Relaxed crystal structures

Li3Fe5O8 (C2/m), relaxed in r2SCAN+U:
{"group": "C2/m", "cell": {"a": 10.31, "b": 6.004, "c": 6.016, "beta": 125.64}, "sites": [["Li", "2a", 0, 0, 0], ["Li", "4e", 0.25, 0.25, 0], ["Fe", "2b", 0, 0.5, 0], ["Fe", "2c", 0, 0, 0.5], ["Fe", "2d", 0, 0.5, 0.5], ["Fe", "4f", 0.25, 0.25, 0.5], ["O", "4i", 0.2431, 0, 0.7263], ["O", "4i", 0.2545, 0, 0.2712], ["O", "8j", 0.0054, 0.2644, 0.2609]]}

Li7Fe9O16 (P-1), relaxed in r2SCAN+U:
{"group": "P-1", "cell": {"a": 5.941, "b": 5.946, "c": 8.411, "alpha": 90.02, "beta": 90.07, "gamma": 90.31}, "sites": [["Li", "1a", 0, 0, 0], ["Li", "1c", 0, 0.5, 0], ["Li", "1f", 0.5, 0, 0.5], ["Li", "2i", 0.2404, 0.2462, 0.2423], ["Li", "2i", 0.2436, 0.7509, 0.756], ["Fe", "1b", 0, 0, 0.5], ["Fe", "1d", 0.5, 0, 0], ["Fe", "1e", 0.5, 0.5, 0], ["Fe", "1g", 0, 0.5, 0.5], ["Fe", "1h", 0.5, 0.5, 0.5], ["Fe", "2i", 0.2442, 0.2419, 0.7519], ["Fe", "2i", 0.2475, 0.7536, 0.2462], ["O", "2i", 0.0011, 0.4863, 0.7431], ["O", "2i", 0.0031, 0.9858, 0.2467], ["O", "2i", 0.2372, 0.7507, 0.491], ["O", "2i", 0.2495, 0.2659, 0.5081], ["O", "2i", 0.2639, 0.7487, 0.005], ["O", "2i", 0.2646, 0.2498, 0.9942], ["O", "2i", 0.4977, 0.514, 0.2415], ["O", "2i", 0.4986, 0.0126, 0.757]]}

Li7Fe9O16 (P222), relaxed in r2SCAN+U:
{"group": "P222", "cell": {"a": 5.787, "b": 5.82, "c": 8.666}, "sites": [["Fe", "1a", 0, 0, 0], ["Fe", "1b", 0.5, 0, 0], ["Fe", "1c", 0, 0.5, 0], ["Li", "1e", 0.5, 0.5, 0], ["Li", "4u", 0.2506, 0.2506, 0.2603], ["Fe", "4u", 0.2545, 0.7481, 0.2525], ["Fe", "1d", 0, 0, 0.5], ["Fe", "1h", 0.5, 0.5, 0.5], ["Li", "1f", 0.5, 0, 0.5], ["Li", "1g", 0, 0.5, 0.5], ["O", "2q", 0, 0, 0.2657], ["O", "2t", 0.5, 0.5, 0.2694], ["O", "2r", 0.5, 0, 0.2388], ["O", "2s", 0, 0.5, 0.2385], ["O", "4u", 0.2432, 0.2596, 0.9787], ["O", "4u", 0.2493, 0.2495, 0.515]]}

Li7Fe9O16 (P1), relaxed in r2SCAN+U:
{"group": "P1", "cell": {"a": 5.515, "b": 6.4, "c": 10.182, "alpha": 90.07, "beta": 89.58, "gamma": 90.09}, "sites": [["Fe", "1a", 0.082, 0.126, 0], ["Fe", "1a", 0.0859, 0.1229, 0.5017], ["Fe", "1a", 0.9117, 0.8632, 0.2521], ["Fe", "1a", 0.9181, 0.8723, 0.7527], ["Fe", "1a", 0.5853, 0.378, 0.0008], ["Fe", "1a", 0.5919, 0.3748, 0.5071], ["Fe", "1a", 0.3805, 0.6224, 0.2681], ["Fe", "1a", 0.4172, 0.6244, 0.7509], ["Fe", "1a", 0.4287, 0.1198, 0.243], ["Li", "1a", 0.4205, 0.1218, 0.7529], ["Li", "1a", 0.5889, 0.8715, 0.5056], ["Li", "1a", 0.5828, 0.8702, 0.9992], ["Li", "1a", 0.909, 0.3775, 0.2494], ["Li", "1a", 0.9208, 0.3729, 0.7509], ["Li", "1a", 0.0857, 0.6222, 0.5058], ["Li", "1a", 0.0823, 0.6226, 0.9989], ["O", "1a", 0.4167, 0.1348, 0.4477], ["O", "1a", 0.4095, 0.1357, 0.9501], ["O", "1a", 0.5937, 0.8637, 0.6998], ["O", "1a", 0.5908, 0.8638, 0.1952], ["O", "1a", 0.915, 0.3616, 0.4478], ["O", "1a", 0.9098, 0.3618, 0.9452], ["O", "1a", 0.0911, 0.6335, 0.6998], ["O", "1a", 0.0691, 0.6274, 0.1896], ["O", "1a", 0.0687, 0.1113, 0.1876], ["O", "1a", 0.0775, 0.1111, 0.6863], ["O", "1a", 0.9308, 0.8821, 0.4376], ["O", "1a", 0.9274, 0.8858, 0.9368], ["O", "1a", 0.574, 0.3809, 0.1853], ["O", "1a", 0.5776, 0.3812, 0.6916], ["O", "1a", 0.4319, 0.6148, 0.4537], ["O", "1a", 0.4268, 0.6142, 0.9353]]}

LiFe2O3 (P-1), relaxed in r2SCAN+U:
{"group": "P-1", "cell": {"a": 5.175, "b": 5.189, "c": 5.193, "alpha": 80.07, "beta": 60.21, "gamma": 70.43}, "sites": [["Li", "2i", 0.17, 0.5029, 0.6631], ["Fe", "1a", 0, 0, 0], ["Fe", "1e", 0.5, 0.5, 0], ["Fe", "2i", 0.3357, 0.9981, 0.3381], ["O", "2i", 0.0748, 0.7757, 0.3384], ["O", "2i", 0.2773, 0.244, 0.9996], ["O", "2i", 0.4313, 0.7635, 0.6485]]}
